Relaxed structures from a DFT study of the aqueous cleavage of the In-N bond of InCl2(H2O)-NH2 (a cluster model of InN) by OH⁻; 3 further explicit waters, hydrolysis

They can include metastable forms and fragments. Learned potentials proposed many of the starting structures.

The reactants' complex (2 Cl, 11 H, 1 In, 1 N and 5 O atoms, charge -1, singlet), relaxed in B3LYP-D4 in a continuum of water:
20
pbc="F F F"
O 1.455 0.29 -1.886
In -0.358 0.885 -1.01
Cl -1.654 0.426 -3.142
Cl -0.798 3.305 -0.887
N 0.851 1 0.949
O -1.655 -0.328 0.13
O -2.334 1.055 2.335
O 2.299 -1.818 -0.502
O -0.041 -2.383 0.958
H 1.305 0.079 -2.82
H 0.265 1.33 1.72
H 1.655 1.629 0.881
H 1.205 0.077 1.212
H -2.405 -0.618 -0.41
H -2.33 1.983 2.059
H -2.112 0.549 1.506
H 2.522 -2.526 -1.123
H 2.006 -1.048 -1.076
H -0.658 -1.669 0.662
H 0.782 -2.217 0.447

The products' complex (2 Cl, 11 H, 1 In, 1 N and 5 O atoms, charge -1, singlet), relaxed in B3LYP-D4 in a continuum of water:
20
pbc="F F F"
O 0.483 0.236 0.383
In -1.006 -1.141 0.727
Cl -1.538 -1.253 3.094
Cl -0.289 -3.361 0.043
N 2.605 -0.275 2.103
O -2.664 -0.554 -0.359
O 0.899 0.217 -2.256
O -0.761 2.611 -0.128
O -1.795 1.072 -2.354
H 1.258 0.07 0.996
H -0.251 1.813 0.162
H 2.316 -0.181 3.08
H 3.417 0.335 1.978
H -3.202 -1.325 -0.595
H 1.015 -0.706 -2.529
H 0.823 0.184 -1.259
H -1.212 2.282 -0.932
H 2.941 -1.235 1.99
H -2.17 0.45 -1.678
H -0.869 0.762 -2.463
